Relaxed structures: amorphous SiO2/HfO2 with an oxide layer of 50% Ba and 50% Ge

Each slab has the added oxide between SiO2 below and HfO2 above. Learned potentials melted, quenched and relaxed it. DFT then relaxed only its middle, for up to 12 steps.

A slab (Ba4Ge4Hf24O108Si24), relaxed in r2SCAN:
164
Lattice="10.5 0 0 0 10.5 0 0 0 29" pbc="T T F"
O 4.651 5.591 5.031
O 7.371 4.934 5.059
O 6.246 7.569 5.245
O 1.428 1.684 5.306
O 9.384 2.866 5.301
O 2.756 3.813 5.267
Si 6.162 5.963 5.548
O 9.777 0.232 5.57
O 4.251 1.66 5.733
Si 3.29 5.213 5.85
Si 10.389 1.69 5.874
O 6.855 2.518 5.911
Si 8.045 3.649 5.887
O 2.093 6.323 5.862
O 6.211 10.37 5.872
Si 2.782 2.344 5.955
O 8.3 8.687 6.019
O 0.492 8.458 6.209
Si 6.706 8.83 6.191
Si 5.757 1.38 6.346
Si 9.676 9.382 6.454
Si 1.117 7.121 6.9
O 6.214 5.723 7.153
O 8.59 4.231 7.327
O 3.717 4.89 7.38
O 10.267 6.33 7.386
O 10.495 1.789 7.506
O 2.528 2.356 7.574
O 6.161 8.542 7.688
O 5.701 1.542 7.959
O 9.468 9.701 8.025
O 0.676 4.146 8.191
Si 9.78 4.975 8.152
Si 5.046 5.304 8.185
O 2.06 7.514 8.172
Si 1.121 2.605 8.348
O 1.81 10.234 8.934
O 5.374 4.061 9.097
O 4.774 6.61 9.075
Si 5.384 8.138 9.07
Si 2.441 8.832 9.066
O 4.065 9.055 9.142
Si 5.644 2.451 9.325
Si 9.088 9.429 9.543
O 9.244 5.324 9.632
O 8.641 7.864 9.573
O 7.183 2.468 9.828
O 1.391 2.372 9.941
O 7.988 10.484 10.052
O 4.583 1.989 10.383
Si 8.989 6.627 10.549
O 6.125 8.237 10.503
Ba 2.647 5.168 10.623
O 2.108 8.162 10.592
O 10.289 9.498 10.634
Si 8.013 1.462 10.743
O 9.51 2.029 10.78
Ba 3.174 0.365 11.309
Si 0.425 2.567 11.295
O 10.383 6.963 11.378
Si 0.692 8.389 11.364
O 7.792 6.456 11.6
O 0.53 4.075 11.744
Si 6.444 7.373 11.877
O 5.248 6.292 12.094
O 7.392 1.392 12.217
O 1.037 1.54 12.442
O 1.094 8.947 12.805
O 2.671 5.7 13.007
O 6.787 8.48 13.008
Ge 4.272 5.922 13.595
Si 7.733 1.645 13.787
O 9.293 2.065 13.945
Ba 0.316 5.222 14.047
O 9.079 8.692 14.136
Ge 0.499 1.719 14.189
O 6.919 2.94 14.287
O 4.722 4.377 14.394
Ge 0.257 9.062 14.353
Si 7.482 9.08 14.386
O 7.382 0.214 14.467
O 4.693 7.341 14.45
O 1.284 3.036 14.887
O 0.635 0.138 14.967
Si 6.138 4.041 15.22
O 0.947 7.674 15.155
O 6.77 5.518 15.455
O 6.876 8.473 15.732
Hf 5.495 7.003 16.27
O 3.352 6.397 16.406
Ge 2.251 7.73 16.401
O 3.189 9.181 16.355
O 5.931 3.369 16.673
Ba 3.131 3.805 17.043
O 1.26 7.928 17.843
O 5.491 5.665 17.927
O 5.289 8.198 17.937
O 1.094 2.628 17.98
O 8.641 2.931 18.096
O 1.299 5.33 18.093
O 5.18 0.226 18.196
O 8.638 0.152 18.187
O 8.645 5.432 18.177
O 8.62 8.194 18.176
Hf 7 4.22 18.315
O 1.615 10.47 18.314
Hf 3.492 9.558 18.356
Hf 6.949 9.39 18.544
Hf 10.303 4.045 18.623
Hf 10.323 9.362 18.616
O 3.427 2.558 19.345
O 3.32 7.932 19.511
Hf 1.586 1.566 19.609
O 6.652 2.691 19.591
Hf 1.631 6.6 19.608
Hf 8.581 1.562 19.652
Hf 5.061 6.715 19.654
Hf 8.612 6.794 19.696
Hf 5.019 1.505 19.769
O 6.818 7.94 19.938
O 10.42 7.921 19.972
O 10.303 0.18 20.145
O 10.303 2.689 20.123
O 6.846 5.379 20.105
O 3.388 5.519 20.134
O 3.394 0.143 20.174
O 6.909 0.162 20.153
O 10.334 5.414 20.193
O 1.602 1.324 21.815
O 5.096 1.322 21.809
O 8.605 1.325 21.807
O 1.602 6.572 21.811
O 5.1 6.573 21.811
O 8.603 6.576 21.809
O 1.6 4.05 22.005
O 5.097 4.051 22
O 8.599 4.053 22.002
O 1.603 9.299 22.003
O 5.098 9.301 22.007
O 8.602 9.305 22.003
Hf 3.349 5.171 22.296
Hf 6.849 5.17 22.294
Hf 10.349 5.17 22.294
Hf 3.35 10.419 22.3
Hf 6.85 10.418 22.294
Hf 10.353 10.421 22.296
Hf 1.6 2.586 23.396
Hf 5.098 2.585 23.39
Hf 8.6 2.584 23.389
Hf 1.6 7.835 23.394
Hf 5.1 7.834 23.395
Hf 8.601 7.837 23.391
O 3.351 1.296 23.769
O 6.851 1.295 23.76
O 10.35 1.296 23.766
O 3.35 3.737 23.822
O 6.847 3.735 23.816
O 10.348 3.736 23.82
O 3.35 6.545 23.766
O 6.851 6.546 23.763
O 10.351 6.547 23.763
O 3.349 8.986 23.827
O 6.85 8.986 23.82
O 10.351 8.988 23.82

A slab (Ba4Ge4Hf24O108Si24), relaxed in r2SCAN:
164
Lattice="10.5 0 0 0 10.5 0 0 0 30" pbc="T T F"
O 0.847 8.879 5.429
O 0.932 1.259 5.645
O 0.265 6.257 5.756
O 2.784 7.264 5.771
Si 1.23 7.497 6.199
O 1.045 3.868 6.35
Si 0.783 10.255 6.28
O 8.918 4.305 6.418
O 5.348 8.243 6.381
O 4.71 5.647 6.509
Si 4.135 7.156 6.628
Si 10.377 4.962 6.663
Si 1.398 2.364 6.774
O 9.794 10.191 6.876
O 8.168 1.87 7
O 2.973 2.084 7.075
O 4.761 0.127 7.166
O 6.418 3.913 7.196
O 2.071 10.156 7.298
Si 7.937 3.423 7.373
Si 5.804 9.42 7.449
O 7.31 9.97 7.381
Si 8.584 0.428 7.623
Si 3.33 0.616 7.705
Si 5.347 4.935 7.825
O 1.03 7.616 7.829
O 0.608 2.029 8.155
O 10.328 5.417 8.225
O 3.703 7.353 8.187
O 4.253 4.157 8.734
O 5.888 6.121 8.847
O 8.192 3.64 8.947
Si 0.256 6.779 8.994
O 5.713 8.797 8.953
O 9.165 0.664 9.145
Si 4.938 7.411 9.244
O 3.46 0.611 9.312
Si 10.461 1.508 9.548
O 9.434 7.473 9.674
O 1.415 6.756 10.095
Si 4.283 3.513 10.267
Si 9.075 3.977 10.346
O 1.074 0.711 10.37
Si 2.632 1.012 10.63
O 9.911 2.623 10.557
O 5.655 2.688 10.621
O 2.987 2.609 10.667
O 4.252 7.221 10.71
O 10.337 4.99 10.788
Si 9.125 7.985 11.195
O 4.251 4.705 11.348
O 9.355 9.575 11.313
Si 0.777 6.128 11.44
O 7.429 0.975 11.528
O 8.026 4.429 11.488
O 7.605 7.696 11.704
O 2.998 0.006 11.843
Si 3.783 6.144 11.844
Si 6.278 2.031 11.985
O 10.264 7.217 12.157
Si 8.603 0.14 12.291
O 2.15 6.033 12.302
O 5.459 9.218 12.3
O 5.047 1.45 12.864
Si 6.792 8.511 12.895
O 9.717 1.033 12.973
Ge 4.331 10.379 12.98
O 6.905 2.955 13.146
Si 8.02 4.132 13.125
O 4.409 6.54 13.249
O 1.484 2.518 13.412
O 7.852 9.684 13.386
O 9.498 3.576 13.514
Si 10.473 2.263 13.754
O 7.43 5.276 14.083
O 6.535 7.694 14.22
Ba 2.273 8.003 14.385
O 3.747 10.122 14.571
Hf 5.563 5.924 14.841
O 0.001 1.654 15.329
Ba 2.983 2.511 15.361
O 3.202 5.679 15.424
O 5.703 4.047 15.868
O 8.66 3.338 16.02
Ba 8.442 8.127 15.976
O 8.091 0.262 16.167
O 0.681 6.973 16.249
Ge 9.067 1.627 16.353
Ge 1.81 5.616 16.465
O 5.796 6.853 16.479
O 1.193 3.987 16.645
Ge 7.188 3.835 16.745
Ba 5.679 0.111 17.376
O 6.95 2.44 17.886
O 7.204 5.062 18.035
O 9.571 1.757 18.114
O 7.076 8.565 18.086
O 2.079 5.977 18.167
O 1.567 1.703 18.32
O 4.239 2.192 18.268
O 4.316 8.63 18.284
O 9.658 8.892 18.376
O 1.655 8.983 18.35
Hf 0.434 3.52 18.52
O 4.556 5.329 18.541
O 9.926 5.393 18.475
Hf 5.623 7.158 18.474
Hf 0.484 7.249 18.732
Hf 0.479 0.054 18.861
Hf 5.495 3.63 18.896
O 7.15 0.186 19.712
O 1.87 3.773 19.816
Hf 8.142 8.864 19.782
Hf 3.029 1.803 19.87
Hf 8.153 1.859 19.875
Hf 8.364 5.351 19.863
Hf 3.049 5.518 19.933
Hf 3.118 8.921 19.88
O 7.095 6.947 19.965
O 9.623 3.488 20.207
O 7.052 3.598 20.224
O 1.803 7.186 20.246
O 1.796 0.113 20.3
O 4.273 0.164 20.292
O 9.592 0.197 20.337
O 9.591 7.141 20.316
O 4.271 3.582 20.449
O 4.371 7.152 20.356
O 3.188 1.88 22.004
O 8.435 1.878 22.001
O 3.183 5.372 22.006
O 8.432 5.372 22.008
O 3.186 8.871 22.008
O 8.435 8.869 22.006
O 0.461 1.875 22.201
O 5.712 1.873 22.196
O 0.458 5.374 22.209
O 5.709 5.372 22.203
O 0.46 8.871 22.204
O 5.71 8.872 22.201
Hf 4.598 0.124 22.49
Hf 9.849 0.123 22.488
Hf 4.595 3.623 22.489
Hf 9.845 3.623 22.493
Hf 4.595 7.121 22.49
Hf 9.846 7.123 22.496
Hf 1.933 1.874 23.588
Hf 7.182 1.874 23.585
Hf 1.932 5.372 23.593
Hf 7.18 5.372 23.591
Hf 1.931 8.871 23.591
Hf 7.181 8.871 23.589
O 0.785 0.124 24.014
O 3.226 0.125 23.96
O 6.035 0.125 24.014
O 8.474 0.126 23.955
O 0.783 3.621 24.02
O 3.224 3.623 23.963
O 6.033 3.622 24.014
O 8.474 3.622 23.965
O 0.783 7.125 24.024
O 3.223 7.122 23.961
O 6.032 7.123 24.017
O 8.473 7.123 23.966
